Relaxed structures: P63/mmc Sm(0001) on Pnma TiSi(001)

13 cells of Sm(0001) on 6 of TiSi(001), with [2-750] along [1-30]; the film is strained by −0.7% and −4.0% in the plane and +1.5% along its normal. The learned potential PET-MAD placed the film on the substrate, for up to three pairs of terminations. DFT then relaxed up to 6 Å on each side of the interface, with the rest of the substrate held and the rest of the film rigid, and the same atoms of each slab alone.

The interface (Si60Sm52Ti60), relaxed in r2SCAN+rVV10:
172
Lattice="10.8808 6.4998 0 -10.8808 6.4998 0 0 0 35.84" pbc="T T F"
Si -8.162 6.716 6.913
Si -4.535 6.716 6.913
Si -0.908 6.716 6.913
Si 2.719 6.716 6.913
Si 6.346 6.716 6.913
Si 9.973 6.716 6.913
Ti -2.723 1.908 7.011
Ti 0.904 1.908 7.011
Ti -6.35 8.408 7.011
Ti -2.723 8.408 7.011
Ti 0.904 8.408 7.011
Ti 4.531 8.408 7.011
Si -4.536 3.554 7.838
Si -0.909 3.554 7.838
Si 2.718 3.554 7.838
Si -4.536 10.054 7.838
Si -0.909 10.054 7.838
Si 2.718 10.054 7.838
Ti -6.349 5.382 8.073
Ti -2.722 5.382 8.073
Ti 0.905 5.382 8.073
Ti 4.532 5.382 8.073
Ti 8.159 5.382 8.073
Ti 0.905 11.882 8.073
Ti -0.908 1.163 9.361
Si -2.721 2.981 9.396
Si 0.906 2.981 9.396
Si 4.533 2.981 9.396
Ti -8.162 7.663 9.361
Ti -4.535 7.663 9.361
Ti -0.908 7.663 9.361
Ti 2.719 7.663 9.361
Ti 6.346 7.663 9.361
Si -2.721 9.481 9.396
Si 0.906 9.481 9.396
Si 4.533 9.481 9.396
Ti -4.534 4.403 10.52
Ti -0.907 4.403 10.52
Ti 2.72 4.403 10.52
Ti 6.347 4.403 10.52
Si -9.975 6.213 10.472
Si -6.348 6.213 10.472
Si -2.721 6.213 10.472
Si 0.906 6.213 10.472
Si 4.533 6.213 10.472
Si 8.16 6.213 10.472
Ti -0.907 10.903 10.52
Ti 2.72 10.903 10.52
Ti -2.72 2.107 11.808
Ti 0.907 2.107 11.808
Ti -6.347 8.607 11.808
Ti -2.72 8.607 11.808
Ti 0.907 8.607 11.808
Ti 4.534 8.607 11.808
Si -8.161 6.786 11.891
Si -4.534 6.786 11.891
Si -0.907 6.786 11.891
Si 2.72 6.786 11.891
Si 6.347 6.786 11.891
Si 9.974 6.786 11.891
Si -4.534 3.536 12.941
Si -0.907 3.536 12.941
Si 2.72 3.536 12.941
Si -4.534 10.036 12.941
Si -0.907 10.036 12.941
Si 2.72 10.036 12.941
Ti -6.35 5.349 13.007
Ti 4.536 5.348 13.007
Ti 8.163 5.349 13.02
Ti -2.721 5.352 13.009
Ti 0.907 5.352 13.013
Ti 0.905 11.849 13.02
Ti -0.911 1.134 14.304
Ti -8.181 7.643 14.304
Ti 2.733 7.647 14.29
Ti 6.366 7.64 14.302
Ti -4.551 7.65 14.288
Ti -0.908 7.651 14.3
Si -2.716 2.964 14.393
Si 0.898 2.962 14.404
Si 4.523 2.964 14.385
Si -2.722 9.458 14.403
Si 0.908 9.457 14.403
Si 4.542 9.462 14.384
Si -9.981 6.197 15.432
Si -6.367 6.217 15.395
Si -2.735 6.239 15.396
Si 0.913 6.232 15.403
Si 4.551 6.211 15.396
Si 8.168 6.188 15.43
Ti -4.531 4.372 15.547
Ti -0.914 4.407 15.52
Ti 2.712 4.372 15.546
Ti 2.724 10.862 15.545
Ti 6.341 4.35 15.55
Ti -0.905 10.835 15.601
Ti -2.683 2.119 16.787
Ti 0.863 2.124 16.817
Ti -6.408 8.614 16.765
Ti -2.726 8.621 16.825
Ti 0.911 8.618 16.826
Ti 4.588 8.6 16.761
Si 9.972 6.742 16.913
Si -8.186 6.78 16.931
Si -4.571 6.818 16.875
Si -0.917 6.798 16.891
Si 2.748 6.814 16.873
Si 6.372 6.773 16.926
Ti -6.341 5.208 17.786
Ti 4.523 5.216 17.79
Ti -2.81 5.266 17.789
Ti 0.967 5.292 17.812
Ti 8.153 5.19 17.877
Ti 0.917 11.692 17.877
Si -0.916 3.578 18.024
Si 2.789 9.858 18.036
Si -4.507 3.329 18.115
Si 2.679 3.368 18.119
Si -4.605 9.859 18.063
Si -0.906 9.874 18.242
Sm -1.06 1.236 19.634
Sm 6.391 7.069 19.841
Sm -8.33 7.247 19.836
Sm -4.731 7.155 19.776
Sm -0.873 7.185 19.782
Sm 2.943 7.17 19.768
Sm 0.798 3.871 20.428
Sm -6.249 3.967 20.44
Sm 4.375 3.927 20.456
Sm -2.768 4.093 20.464
Sm -3.09 9.791 20.482
Sm 1.326 9.826 20.461
Sm -0.942 11.613 20.727
Sm 1.231 6.45 23.066
Sm 7.212 8.072 23.082
Sm -7.987 5.791 23.223
Sm -2.146 7.391 23.188
Sm -5.408 8.412 23.151
Sm -0.3 0.625 23.318
Sm 3.739 8.861 23.265
Sm 2.223 2.904 23.352
Sm -4.617 4.948 23.432
Sm 4.612 5.52 23.374
Sm -1.222 3.956 23.477
Sm 0.261 9.871 23.518
Sm -3.013 11.119 23.489
Sm 1.554 0.996 26.265
Sm -1.793 1.996 26.265
Sm 4.065 3.496 26.265
Sm 0.717 4.496 26.265
Sm -2.63 5.496 26.265
Sm 6.576 5.996 26.265
Sm -5.978 6.496 26.265
Sm 3.228 6.996 26.265
Sm -0.119 7.996 26.265
Sm -3.467 8.996 26.265
Sm 5.739 9.496 26.265
Sm 2.391 10.496 26.265
Sm -0.956 11.496 26.265
Sm 0.199 2.518 29.096
Sm -3.149 3.518 29.096
Sm 6.058 4.018 29.096
Sm -6.497 4.518 29.096
Sm 2.71 5.018 29.096
Sm -0.638 6.018 29.096
Sm 8.569 6.518 29.096
Sm -3.986 7.018 29.096
Sm 5.221 7.518 29.096
Sm -7.334 8.018 29.096
Sm 1.873 8.518 29.096
Sm -1.475 9.518 29.096
Sm 1.036 12.017 29.096

The strained slab of P63/mmc Sm(0001) alone (Sm52), relaxed in r2SCAN+rVV10:
52
Lattice="10.8808 6.4998 0 -10.8808 6.4998 0 0 0 21.6" pbc="T T F"
Sm 1.511 0.983 6.435
Sm -1.837 1.983 6.431
Sm 4.02 3.482 6.438
Sm 0.674 4.482 6.435
Sm -2.675 5.482 6.435
Sm 6.534 5.981 6.439
Sm -6.023 6.481 6.434
Sm 3.186 6.981 6.436
Sm -0.162 7.981 6.437
Sm -3.512 8.984 6.435
Sm 5.695 9.483 6.435
Sm 2.346 10.483 6.437
Sm -1.001 11.479 6.441
Sm -0.463 0.454 9.25
Sm -1.299 3.954 9.249
Sm -7.995 5.954 9.25
Sm 7.071 7.955 9.25
Sm 2.048 2.953 9.252
Sm -4.648 4.953 9.251
Sm 4.56 5.453 9.251
Sm 1.212 6.453 9.252
Sm -2.137 7.453 9.251
Sm -5.485 8.452 9.251
Sm 3.723 8.953 9.251
Sm 0.375 9.952 9.253
Sm -2.974 10.953 9.254
Sm 1.531 0.982 12.264
Sm -1.817 1.982 12.264
Sm 4.042 3.482 12.264
Sm 0.694 4.482 12.264
Sm -2.654 5.482 12.264
Sm 6.553 5.982 12.264
Sm -6.002 6.482 12.264
Sm 3.205 6.982 12.264
Sm -0.143 7.982 12.264
Sm -3.491 8.982 12.264
Sm 5.716 9.482 12.264
Sm 2.368 10.482 12.264
Sm -0.98 11.482 12.264
Sm 0.175 2.503 15.096
Sm -3.172 3.503 15.096
Sm 6.034 4.003 15.096
Sm -6.52 4.503 15.096
Sm 2.686 5.003 15.096
Sm -0.661 6.003 15.096
Sm 8.545 6.503 15.096
Sm -4.009 7.003 15.096
Sm 5.197 7.503 15.096
Sm -7.357 8.003 15.096
Sm 1.849 8.503 15.096
Sm -1.498 9.503 15.096
Sm 1.012 12.003 15.096
